Relaxed structures: amorphous Fe58Co30B12

A learned potential made each cell by melting and quenching, and DFT then relaxed it at 0 K.

A cell of the glass, with its volume free (12 B, 30 Co and 58 Fe atoms), relaxed in r2SCAN:
100
Lattice="10.2956 0 0 0 10.2956 0 0 0 10.2956" pbc="T T T"
Fe 4.572 0.522 0.112
Fe 7.268 0.766 0.184
Fe 6.516 6.799 0.441
Co 4.504 8.389 0.371
Co 1.081 2.812 0.474
Fe 1.52 5.27 0.615
Fe 5.621 2.527 0.659
Co 8.674 2.602 0.786
Co 1.382 7.648 0.819
Fe 3.905 6.323 0.894
Fe 9.418 5.006 0.998
Fe 9.292 7.631 0.999
Fe 0.882 10.066 1.008
Co 7.225 4.344 1.106
Fe 7.208 8.813 1.593
Fe 3.658 4.042 1.678
B 5.545 5.352 1.678
Co 2.708 1.688 1.95
Fe 3.114 9.303 2.017
Fe 9.054 10.292 1.964
Fe 5.304 0.019 2.326
Fe 7.243 1.804 2.524
Fe 10.186 2.054 2.477
B 4.671 2.167 2.492
Fe 1.267 4.008 2.577
Co 2.413 6.602 2.645
Co 5.149 7.684 2.59
Fe 7.232 6.248 2.794
B 1.215 0.476 2.909
Co 5.922 3.714 2.94
Fe 10.241 6.133 2.914
Fe 0.98 8.622 3.063
Fe 8.543 4.084 3.266
Fe 4.532 5.632 3.478
Fe 8.948 8.213 3.465
B 6.877 8.256 3.658
Co 7.553 10.287 3.941
Fe 2.886 0.22 4.1
Co 3.728 3.269 4.073
Co 5.149 1.38 4.303
Fe 1.534 2.345 4.291
Fe 2.38 5.169 4.432
Fe 3.352 7.944 4.364
Co 5.351 9.287 4.563
Fe 10.204 10.149 4.551
Fe 9.434 2.096 4.848
Co 7.151 2.398 4.855
Fe 0.185 4.518 4.885
Fe 8.548 6.304 4.856
Fe 6.316 4.686 4.958
Fe 0.799 7.043 5.017
Fe 5.775 7.07 5.162
B 3.495 1.797 5.503
Fe 7.739 8.671 5.697
Co 1.663 9.043 5.719
B 8.396 0.448 5.76
Co 8.352 4.142 5.819
Co 4.227 5.409 5.933
Co 6.432 0.535 6.124
Co 1.743 1.098 6.208
Fe 4.023 10.127 6.297
Co 5.073 2.738 6.368
Fe 2.5 3.468 6.353
Co 0.104 3.234 6.837
Fe 1.786 5.729 6.831
Co 7.268 6.425 6.846
Co 3.434 7.651 6.802
Fe 9.751 8.154 6.83
Fe 10.06 0.407 7.042
Fe 9.653 5.732 7.106
Fe 8.152 2.065 7.198
Co 5.902 8.713 7.164
Fe 6.325 4.403 7.485
B 1.333 7.657 7.459
B 8.422 4.085 7.769
Fe 3.603 1.626 7.914
Fe 1.925 9.686 7.94
Co 3.925 4.448 7.984
Fe 8.055 9.997 8.033
Fe 5.88 0.97 8.319
Fe 1.239 2 8.415
Fe 5.339 6.79 8.445
Co 4.091 9.294 8.591
B 5.179 2.958 8.696
Co 1.664 4.373 8.682
Fe 8.13 7.701 8.68
Fe 2.636 7.063 9.06
Co 7.26 2.999 9.176
Fe 9.782 3.711 9.225
Fe 0.158 6.433 9.171
Fe 7.904 5.455 9.265
Fe 0.125 8.896 9.252
Fe 6.346 9.059 9.542
Fe 9.678 0.946 9.627
B 3.277 5.018 9.807
Co 2.37 0.687 9.892
Co 3.368 2.922 9.902
Fe 5.377 4.75 9.878
B 2.514 8.981 10.069
B 8.487 9.389 10.136

A cell of the glass, with its volume free (12 B, 30 Co and 58 Fe atoms), relaxed in r2SCAN:
100
Lattice="10.3019 0 0 0 10.3019 0 0 0 10.3019" pbc="T T T"
Fe 3.523 4.8 0.214
Co 4.357 2.43 0.333
Fe 0.398 9.473 0.615
Fe 8.308 10.05 0.613
Fe 9.836 6.053 0.688
Co 5.663 5.905 0.761
Co 2.707 8.815 0.842
Fe 2.296 0.969 0.964
Fe 8.18 2.331 0.979
Co 5.281 8.565 1.094
Fe 6.016 1.01 1.189
Fe 10.123 3.798 1.494
B 9.477 8.009 1.457
B 4.881 4.075 1.583
Fe 2.069 3.195 1.677
Fe 7.915 4.826 1.665
Co 1.66 5.592 1.766
Fe 7.541 7.329 1.763
Fe 10.197 1.192 2.186
Co 3.614 7.046 2.199
Co 1.043 7.741 2.297
Fe 4.069 10.158 2.48
Co 6.778 9.472 2.561
Co 4.039 2.41 2.678
Fe 6.42 3.243 2.666
Co 1.579 9.881 2.768
Co 7.85 1.153 2.973
B 2.186 1.511 3.039
Fe 5.65 5.693 3.012
Fe 9.23 9.309 3.036
Co 3.38 4.802 3.236
Fe 9.614 6.323 3.212
Fe 8.956 3.233 3.398
B 0.728 2.517 3.483
Co 5.676 1.224 3.743
Fe 0.856 4.514 3.721
Fe 5.296 8.189 3.747
Co 1.805 6.49 4.186
Fe 7.774 7.683 4.191
Fe 2.812 8.593 4.176
Fe 7.59 5.124 4.302
Fe 2.461 3.036 4.595
Fe 1.124 0.772 4.716
Co 3.532 0.87 4.826
Fe 5.084 3.641 4.783
B 6.16 6.577 4.807
Fe 9.106 0.807 4.878
B 9.503 4.681 4.899
Fe 0.396 8.581 4.885
Fe 6.785 9.943 4.923
Fe 4.08 6.472 4.977
Fe 7.437 2.727 5.189
Co 10.259 2.832 5.497
Co 9.805 6.568 5.72
Fe 4.288 9.13 6.008
Fe 8.669 8.886 6.129
Co 5.523 1.54 6.153
B 3.815 2.533 6.157
Fe 1.085 4.838 6.227
Co 3.484 4.637 6.324
Fe 6.242 5.204 6.355
Co 1.975 7.21 6.432
Fe 6.291 7.882 6.398
Fe 1.979 9.748 6.456
Co 8.792 4.481 6.737
Co 7.708 0.845 6.753
Co 1.998 2.022 6.816
B 8.924 2.45 6.999
B 6.02 10.052 6.976
Fe 10.164 0.61 7.212
Co 4.314 6.871 7.34
Fe 8.106 6.885 7.533
Fe 3.805 0.728 7.602
Fe 6.946 3.078 7.598
Fe 0.167 8.434 7.795
Co 0.348 3.116 8.021
Fe 4.542 3.199 8.08
B 7.436 4.945 8.172
Fe 10.218 5.906 8.3
Fe 2.822 8.523 8.33
Fe 2.6 5.509 8.366
Fe 5.229 8.91 8.399
Fe 7.784 9.482 8.387
Co 5.464 5.37 8.639
Fe 6.018 1.149 8.784
Fe 1.603 0.184 8.933
Co 8.464 1.583 8.927
Fe 2.465 2.59 9.249
B 9.689 10.089 9.171
Fe 8.934 3.913 9.45
Co 6.673 7.799 9.718
Co 9.142 7.936 9.717
Fe 7.772 5.906 9.844
Fe 4.073 7.14 9.848
Co 1.09 4.448 9.908
Fe 1.468 7.161 9.928
B 6.277 9.798 10.038
Fe 4.078 10.261 9.961
Fe 0.19 1.781 10.14
Fe 6.365 3.591 10.084

A cell of the glass, with its volume free (12 B, 30 Co and 58 Fe atoms), relaxed in r2SCAN:
100
Lattice="10.3099 0 0 0 10.3099 0 0 0 10.3099" pbc="T T T"
Fe 7.675 2.556 0.188
Co 2.168 6.632 0.215
Fe 6.328 9.39 0.422
Co 6.604 7.029 0.485
Fe 2.615 8.998 0.532
Fe 0.64 0.045 0.597
Fe 7.703 4.91 0.554
Fe 4.135 5.61 0.889
Fe 1.465 4.27 1.221
Co 8.521 0.169 1.335
Fe 5.638 3.792 1.33
Fe 4.542 7.957 1.495
Co 8.818 6.798 1.636
B 7.849 8.607 1.635
Fe 4.367 0.038 1.692
Fe 0.43 8.25 1.696
Fe 9.955 2.146 1.762
B 4.352 2.18 1.826
B 0.687 6.191 1.775
Fe 2.319 1.559 1.862
Fe 6.302 1.459 2.123
Fe 9.628 4.718 2.489
Fe 7.828 3.119 2.565
Fe 3.313 3.839 2.643
Co 2.57 7.024 2.559
Co 6.951 5.282 2.711
Fe 6.665 7.488 2.922
Co 2.531 9.495 2.972
B 8.317 0.97 3.125
Fe 0.221 0.257 3.226
Co 6.66 9.806 3.166
Fe 4.639 5.872 3.26
Co 8.934 8.773 3.328
Fe 1.134 2.997 3.372
Fe 5.322 3.236 3.678
Fe 1.382 5.483 3.812
Fe 4.105 1.09 3.933
Fe 4.663 8.486 3.928
Fe 8.839 6.514 4.133
Co 9.228 2.367 4.282
Fe 0.993 8.272 4.278
Co 6.85 1.75 4.514
Fe 7.297 4.31 4.755
Co 8.298 0.048 5.009
Co 1.776 0.691 4.976
Co 7.1 8.331 5.141
B 0.722 2.439 5.228
Fe 2.837 2.948 5.15
Fe 10.051 4.373 5.199
Fe 3.069 6.878 5.171
Co 4.34 4.696 5.304
Fe 5.909 6.455 5.35
Co 3.239 9.316 5.574
Fe 5.64 10.238 5.616
Fe 9.345 8.487 5.846
Co 0.461 6.57 5.942
Fe 10.088 0.877 6.23
Fe 5.38 2.474 6.182
Co 8.277 5.931 6.341
Co 2.093 4.938 6.357
Fe 8.314 3.22 6.523
Co 5.118 8.267 6.798
Fe 1.24 8.797 6.837
Fe 3.363 1.05 6.873
Co 6.218 4.641 6.942
Fe 7.502 1.012 6.952
B 3.186 7.795 7.011
Fe 1.188 2.775 7.149
Co 4.29 6.085 7.359
Fe 7.292 8.96 7.499
Fe 3.759 3.787 7.608
Co 10.214 4.797 7.65
Fe 9.477 7.186 7.972
Fe 1.845 6.594 8.082
Fe 9.467 9.818 8.111
Co 5.383 0.232 8.152
Fe 6.72 6.757 8.236
Fe 1.281 0.541 8.306
Co 3.198 9.249 8.309
Fe 9.315 2.214 8.353
Fe 6.488 2.72 8.376
B 4.417 2.039 8.514
B 2.653 2.36 8.59
Co 8.123 4.712 8.582
Co 1.75 4.352 9.034
B 3.462 5.4 9.187
Fe 7.622 0.495 9.338
Fe 5.551 4.862 9.321
Fe 4.454 7.425 9.329
Fe 0.833 8.446 9.328
B 8.265 6.522 9.691
Co 3.15 0.824 9.828
Fe 1.156 2.231 10.011
Fe 8.731 8.501 10.027
B 4.452 9.579 9.965
Fe 10.233 6.038 10.065
B 9.443 1.342 10.181
Fe 5.409 1.479 10.274
Co 3.653 3.324 10.27
Co 9.73 3.709 10.254

A cell of the glass, with its volume free (12 B, 30 Co and 58 Fe atoms), relaxed in r2SCAN:
100
Lattice="10.2901 0 0 0 10.2901 0 0 0 10.2901" pbc="T T T"
Fe 2.815 5.495 0.02
Fe 1.399 3.462 0.215
Fe 5.382 5.115 0.158
Fe 7.935 6.033 0.383
Fe 2.419 9.708 0.359
Fe 3.956 7.472 0.642
Co 9.182 10.086 0.582
Fe 7.63 3.505 0.666
Fe 4.634 0.793 0.935
Fe 3.631 3.157 0.876
Co 9.682 2.204 1.05
B 5.348 9.058 1.046
Co 1.77 7.515 1.236
Co 9.663 7.631 1.403
Fe 7.305 1.177 1.579
Fe 1.804 1.383 1.654
Fe 9.576 4.777 1.688
Fe 7.534 8.761 1.662
Co 5.72 3.075 1.922
Co 1.72 5.148 2.045
Co 5.658 7.25 2.205
Fe 4.27 4.997 2.417
B 8.128 6.804 2.398
Co 6.881 5.193 2.533
Co 0.995 9.238 2.633
Fe 3.33 9.571 2.63
Co 9.668 0.588 2.745
Co 5.723 9.767 2.909
Fe 4.003 1.696 3.11
Fe 0.155 3.01 3.066
Fe 3.274 7.112 3.129
Fe 7.967 3.165 3.212
Fe 2.447 3.352 3.313
Fe 0.905 6.828 3.541
Co 9.223 8.333 3.613
Co 6.194 1.525 3.755
Co 9.104 5.687 3.841
B 0.768 4.746 3.957
Fe 7.083 7.534 4.125
Fe 7.877 10.16 4.06
Fe 1.636 0.99 4.168
Co 5.208 5.983 4.388
Co 4.718 8.424 4.437
Fe 5.377 3.682 4.478
B 7.229 5.089 4.49
Fe 2.679 5.265 4.744
Fe 9.433 1.715 4.786
Fe 2.177 8.703 4.921
Fe 3.83 0.244 5.043
Fe 10.172 9.915 5.385
B 5.174 1.686 5.529
Fe 0.985 3.157 5.527
B 3.747 7.01 5.462
Co 0.042 7.65 5.521
Fe 8.863 3.963 5.586
Fe 7.25 2.177 5.692
Fe 6.107 9.949 5.745
Fe 3.342 2.711 5.765
Fe 0.417 5.445 5.997
Co 8.286 6.414 5.963
B 8.326 0.421 6.133
Co 6.679 4.791 6.33
Fe 5.819 7.342 6.268
Fe 8.144 8.626 6.41
Fe 4.338 5.164 6.601
Fe 2.032 0.853 6.739
B 2.361 4.409 6.706
Co 2.203 6.791 6.705
Fe 3.715 8.783 6.944
Co 5.431 2.908 7.094
Fe 9.625 1.785 7.218
B 10.043 3.844 7.331
Fe 1.091 9.139 7.339
Fe 4.497 0.804 7.597
Co 6.989 0.89 7.71
Co 10.179 7.3 7.847
Co 1.476 2.844 7.942
Fe 7.715 3.306 7.913
Fe 8.906 5.464 8.034
Co 6.223 8.834 7.974
Co 6.724 6.297 8.222
Fe 9.058 9.903 8.208
B 5.666 4.509 8.337
Co 1.383 5.209 8.335
Fe 4.386 6.627 8.506
B 2.627 9.972 8.483
Fe 3.622 3.805 8.573
Fe 2.301 7.678 8.957
Fe 0.689 0.989 9.323
B 7.15 4.65 9.334
Co 8.408 7.938 9.344
Fe 9.647 3.697 9.442
Co 4.357 9.288 9.372
Co 3.071 1.494 9.478
Fe 8.338 1.583 9.519
Fe 5.774 2.474 9.592
Fe 0.385 8.742 9.834
Fe 6.709 10.115 9.911
Fe 0.257 6.127 10.077
Fe 6.165 7.65 10.06
